Relaxed structures from a DFT study of SiH3(NiPr2) adsorbed on amorphous SiO2 with 4.1 Si-CH3 per nm²

They can include metastable forms and reference structures, such as a clean host or a free molecule. Learned potentials proposed many of the starting structures, and made any amorphous part.

A slab (C12H41NO54Si30), relaxed in r2SCAN+rVV10 with the first 34 atoms held:
138
Lattice="12.0481 0 0 -0.1842 12.0409 0 0 0 32" pbc="T T F"
H 6.495 8.504 5
H 1.397 2.37 5.221
H 5.891 4.253 5.189
H 11.44 11.547 5.236
O 0.269 11.591 5.618
O 0.771 2.226 5.933
O 8.161 3.645 6.092
H 10.633 4.226 6.212
Si 6.606 3.958 6.436
Si 6.571 8.685 6.449
Si 0.771 0.764 6.654
O 7.192 10.182 6.744
H 2.94 4.14 6.884
Si 9.444 3.98 7.027
O 5.941 2.668 7.147
O 7.549 7.546 7.092
O 5.076 8.57 7.086
O 2.237 0.405 7.21
O 6.488 5.182 7.481
O 9.145 0.083 7.704
O 11.695 0.874 7.784
O 9.067 5.368 7.81
O 3.884 10.753 7.875
O 9.703 2.679 7.951
Si 7.654 6.183 7.968
Si 7.948 10.878 8
Si 3.326 0.06 8.346
Si 10.2 1.178 8.301
Si 4.285 9.267 8.312
O 8.806 9.659 8.647
O 2.967 8.441 8.835
O 6.863 11.426 9.101
O 5.329 9.28 9.562
O 2.308 11.819 9.685
Si 2.994 4.308 8.336
O 2.986 5.902 8.479
O 4.468 1.165 8.659
Si 5.355 2.52 8.665
O 4.364 3.746 8.984
O 1.778 3.638 9.178
O 7.33 6.459 9.526
Si 2.85 7.031 9.596
O 6.514 2.628 9.81
O 10.335 1.089 9.901
Si 9.229 9.486 10.201
O 1.427 6.817 10.349
O 10.712 10.043 10.427
O 11.712 3.274 10.59
O 4.151 7.027 10.581
Si 1.283 3.344 10.695
O 9.045 7.976 10.717
Si 7.109 11.455 10.71
O 9.017 3.143 10.823
Si 10.441 2.335 10.934
Si 4.984 8.396 10.915
Si 7.57 2.41 11.023
Si 7.707 7.089 10.962
Si 2.032 0.325 11.132
O 7.921 0.843 11.058
O 8.214 10.361 11.091
O 1.984 1.958 11.213
O 0.343 11.865 11.354
O 6.427 7.962 11.514
O 1.659 4.597 11.695
Si 11.466 10.612 11.736
O 5.893 11.213 11.746
Si 1.174 6.159 11.819
O 3.967 9.247 11.844
O 8.064 5.986 12.064
O 0.355 9.369 12.177
O 2.8 11.668 12.25
O 10.737 1.769 12.406
O 11.721 6.212 12.448
O 7.044 2.722 12.532
O 1.953 7.207 12.811
O 10.413 11.186 12.846
Si 3.387 10.306 12.927
H 10.407 4.323 13.19
H 8.928 3.451 13.29
Si 1.165 8.561 13.322
Si 6.008 11.181 13.406
Si 10.308 0.642 13.488
Si 8.564 5.845 13.62
H 7.112 9.062 13.727
H 8.325 10.329 13.711
O 8.747 0.954 13.818
H 3.998 2.394 13.803
C 9.48 4.247 13.758
O 6.212 0.661 13.934
Si 7.345 1.806 13.885
O 2.271 9.591 13.868
O 4.576 10.645 13.941
Si 11.312 6.672 14
O 9.717 6.971 13.989
C 7.324 10.081 14.052
H 1.698 2.65 14.408
O 0.045 8.07 14.375
H 6.299 5.404 14.464
H 6.697 7.116 14.549
C 7.094 6.111 14.707
H 0.324 0.643 14.758
H 9.726 3.968 14.781
Si 3.1 2.9 14.869
H 11.968 4.427 14.899
C 11.32 0.787 15.01
H 3.248 4.373 15.004
H 7.302 10.102 15.145
C 11.941 5.458 15.248
H 3.71 0.387 15.315
H 11.219 1.768 15.479
C 7.168 2.748 15.452
H 7.694 3.693 15.506
H 0.915 5.752 15.496
H 6.105 2.927 15.633
H 11.041 0.022 15.738
H 7.333 6.013 15.768
H 11.358 5.498 16.172
H 7.528 2.112 16.264
C 3.636 0.684 16.367
N 3.518 2.153 16.363
H 1.496 0.322 16.511
H 5.792 0.638 16.566
H 2.315 10.939 16.808
C 4.917 0.208 17.048
H 4.804 11.161 16.986
C 2.237 12.017 16.968
H 1.713 4.163 17.114
H 4.29 4.675 17.171
H 1.15 2.576 17.651
C 3.31 2.803 17.666
C 1.894 3.354 17.827
H 5.361 3.464 17.886
C 4.355 3.885 17.924
H 2.353 0.147 18.046
H 4.93 0.482 18.107
H 3.45 2.028 18.425
H 1.742 3.76 18.83
H 4.206 4.343 18.904

A slab (C12H41NO54Si30), relaxed in r2SCAN+rVV10 with the first 34 atoms held:
138
Lattice="12.0481 0 0 -0.1842 12.0409 0 0 0 32" pbc="T T F"
H 6.495 8.504 5
H 1.397 2.37 5.221
H 5.891 4.253 5.189
H 11.44 11.547 5.236
O 0.269 11.591 5.618
O 0.771 2.226 5.933
O 8.161 3.645 6.092
H 10.633 4.226 6.212
Si 6.606 3.958 6.436
Si 6.571 8.685 6.449
Si 0.771 0.764 6.654
O 7.192 10.182 6.744
H 2.94 4.14 6.884
Si 9.444 3.98 7.027
O 5.941 2.668 7.147
O 7.549 7.546 7.092
O 5.076 8.57 7.086
O 2.237 0.405 7.21
O 6.488 5.182 7.481
O 9.145 0.083 7.704
O 11.695 0.874 7.784
O 9.067 5.368 7.81
O 3.884 10.753 7.875
O 9.703 2.679 7.951
Si 7.654 6.183 7.968
Si 7.948 10.878 8
Si 3.326 0.06 8.346
Si 10.2 1.178 8.301
Si 4.285 9.267 8.312
O 8.806 9.659 8.647
O 2.967 8.441 8.835
O 6.863 11.426 9.101
O 5.329 9.28 9.562
O 2.308 11.819 9.685
Si 2.992 4.303 8.336
O 2.969 5.895 8.495
O 4.468 1.166 8.66
Si 5.356 2.52 8.667
O 4.366 3.748 8.984
O 1.777 3.609 9.16
O 7.32 6.459 9.523
Si 2.841 7.035 9.602
O 6.509 2.627 9.822
O 10.334 1.08 9.9
Si 9.226 9.481 10.202
O 1.415 6.837 10.355
O 10.711 10.028 10.433
O 11.707 3.269 10.58
O 4.142 7.033 10.587
Si 1.278 3.336 10.68
O 9.039 7.97 10.714
Si 7.107 11.452 10.711
O 9.02 3.135 10.822
Si 10.443 2.326 10.933
Si 4.979 8.401 10.918
Si 7.572 2.405 11.029
Si 7.697 7.088 10.959
Si 2.027 0.319 11.131
O 7.923 0.838 11.06
O 8.211 10.357 11.092
O 1.972 1.953 11.216
O 0.343 11.847 11.349
O 6.421 7.963 11.515
O 1.658 4.6 11.659
Si 11.473 10.59 11.74
Si 1.173 6.158 11.817
O 5.892 11.219 11.752
O 3.972 9.256 11.852
O 8.046 5.977 12.055
O 0.362 9.346 12.177
O 2.796 11.671 12.252
O 10.751 1.755 12.401
O 7.066 2.712 12.549
O 11.733 6.194 12.473
O 1.965 7.193 12.814
Si 3.385 10.313 12.937
O 10.434 11.168 12.86
H 10.42 4.325 13.129
H 8.932 3.464 13.245
Si 1.176 8.547 13.327
Si 6.003 11.186 13.413
Si 10.344 0.629 13.494
Si 8.577 5.841 13.6
C 9.502 4.248 13.712
H 7.084 9.055 13.736
H 8.313 10.309 13.701
O 8.779 0.929 13.825
H 3.206 2.859 13.801
O 6.228 0.668 13.944
Si 7.386 1.788 13.895
O 2.274 9.585 13.87
Si 11.299 6.673 14.014
O 9.707 6.994 13.95
O 4.567 10.67 13.952
C 7.313 10.073 14.054
H 2.491 4.43 14.194
O 0.061 8.055 14.385
H 6.356 5.315 14.472
C 2.671 3.423 14.571
H 6.68 7.043 14.578
H 1.704 2.94 14.731
H 9.764 3.954 14.724
C 7.122 6.054 14.716
H 0.377 0.664 14.777
C 11.367 0.804 15.008
H 11.89 4.439 14.96
H 7.303 10.101 15.146
H 4.193 6.079 15.224
C 11.812 5.464 15.315
H 11.247 1.792 15.458
C 7.239 2.704 15.482
H 4.285 1.472 15.619
H 6.243 3.138 15.563
H 4.43 3.949 15.633
H 7.97 3.484 15.661
H 0.744 5.746 15.703
H 2.635 6.782 15.657
H 11.09 0.057 15.755
H 7.383 5.949 15.77
C 3.473 3.471 15.867
C 3.621 6.522 16.042
H 11.114 5.482 16.155
H 7.328 1.959 16.278
H 4.126 7.446 16.332
C 3.769 2.063 16.379
H 2.839 1.538 16.621
N 2.829 4.317 16.886
H 0.677 2.837 17.17
H 5.569 4.849 17.197
C 3.512 5.573 17.234
H 4.385 2.092 17.28
Si 1.61 3.709 17.929
C 4.875 5.334 17.888
H 2.876 6.064 17.98
H 5.327 6.279 18.196
H 0.87 4.873 18.478
H 4.773 4.696 18.768
H 2.09 2.902 19.091

A slab (C12H41NO54Si30), relaxed in r2SCAN+rVV10 with the first 34 atoms held:
138
Lattice="12.0481 0 0 -0.1842 12.0409 0 0 0 32" pbc="T T F"
H 6.495 8.504 5
H 1.397 2.37 5.221
H 5.891 4.253 5.189
H 11.44 11.547 5.236
O 0.269 11.591 5.618
O 0.771 2.226 5.933
O 8.161 3.645 6.092
H 10.633 4.226 6.212
Si 6.606 3.958 6.436
Si 6.571 8.685 6.449
Si 0.771 0.764 6.654
O 7.192 10.182 6.744
H 2.94 4.14 6.884
Si 9.444 3.98 7.027
O 5.941 2.668 7.147
O 7.549 7.546 7.092
O 5.076 8.57 7.086
O 2.237 0.405 7.21
O 6.488 5.182 7.481
O 9.145 0.083 7.704
O 11.695 0.874 7.784
O 9.067 5.368 7.81
O 3.884 10.753 7.875
O 9.703 2.679 7.951
Si 7.654 6.183 7.968
Si 7.948 10.878 8
Si 3.326 0.06 8.346
Si 10.2 1.178 8.301
Si 4.285 9.267 8.312
O 8.806 9.659 8.647
O 2.967 8.441 8.835
O 6.863 11.426 9.101
O 5.329 9.28 9.562
O 2.308 11.819 9.685
Si 2.994 4.304 8.336
O 2.974 5.896 8.494
O 4.468 1.166 8.659
Si 5.356 2.52 8.667
O 4.366 3.747 8.984
O 1.777 3.613 9.162
O 7.32 6.46 9.522
Si 2.842 7.035 9.602
O 6.509 2.626 9.822
O 10.334 1.081 9.9
Si 9.225 9.481 10.203
O 1.415 6.835 10.352
O 10.709 10.031 10.435
O 11.707 3.271 10.578
O 4.141 7.035 10.589
Si 1.278 3.338 10.68
O 9.039 7.97 10.714
Si 7.107 11.454 10.712
O 9.02 3.137 10.819
Si 10.443 2.328 10.931
Si 4.979 8.402 10.919
Si 7.573 2.406 11.028
Si 7.697 7.088 10.958
Si 2.026 0.321 11.13
O 7.926 0.839 11.059
O 8.209 10.357 11.093
O 1.972 1.955 11.216
O 0.341 11.851 11.347
O 6.422 7.963 11.514
O 1.656 4.601 11.661
Si 11.472 10.595 11.74
Si 1.171 6.159 11.816
O 5.891 11.225 11.752
O 3.975 9.258 11.855
O 8.047 5.977 12.054
O 0.363 9.353 12.176
O 2.793 11.671 12.252
O 10.749 1.759 12.399
O 7.069 2.714 12.548
O 11.73 6.198 12.469
O 1.963 7.196 12.811
Si 3.385 10.315 12.937
O 10.434 11.173 12.861
H 10.421 4.328 13.127
H 8.934 3.467 13.244
Si 1.175 8.55 13.325
Si 6.002 11.191 13.413
Si 10.345 0.634 13.495
Si 8.578 5.843 13.599
C 9.503 4.251 13.71
H 7.084 9.06 13.727
H 8.311 10.315 13.706
O 8.781 0.934 13.831
H 3.246 2.932 13.806
O 6.229 0.672 13.945
Si 7.387 1.793 13.897
O 9.707 6.997 13.949
O 2.275 9.585 13.871
Si 11.298 6.676 14.011
O 4.565 10.677 13.952
C 7.31 10.076 14.053
H 2.514 4.494 14.2
O 0.059 8.059 14.382
H 6.346 5.336 14.456
C 2.702 3.488 14.574
H 6.695 7.057 14.589
H 1.738 2.994 14.727
H 9.766 3.957 14.723
C 7.122 6.06 14.713
H 0.384 0.679 14.768
C 11.374 0.815 15.005
H 11.888 4.442 14.957
H 7.295 10.097 15.145
H 4.197 6.156 15.247
C 11.816 5.467 15.31
H 11.253 1.803 15.454
C 7.237 2.715 15.48
H 6.259 3.191 15.54
H 4.32 1.546 15.627
H 4.45 4.025 15.649
H 7.996 3.465 15.673
H 0.751 5.747 15.692
H 2.63 6.843 15.675
H 11.105 0.068 15.754
H 7.377 5.935 15.767
C 3.495 3.539 15.875
C 3.617 6.59 16.064
H 11.123 5.489 16.154
H 7.279 1.969 16.277
C 3.799 2.133 16.386
H 4.111 7.518 16.36
H 2.873 1.6 16.625
N 2.838 4.376 16.894
H 0.706 2.865 17.168
H 5.568 4.918 17.225
H 4.413 2.165 17.288
C 3.509 5.635 17.252
Si 1.623 3.752 17.931
C 4.87 5.402 17.912
H 2.865 6.117 17.996
H 5.318 6.349 18.22
H 0.863 4.906 18.476
H 4.766 4.766 18.793
H 2.108 2.954 19.098
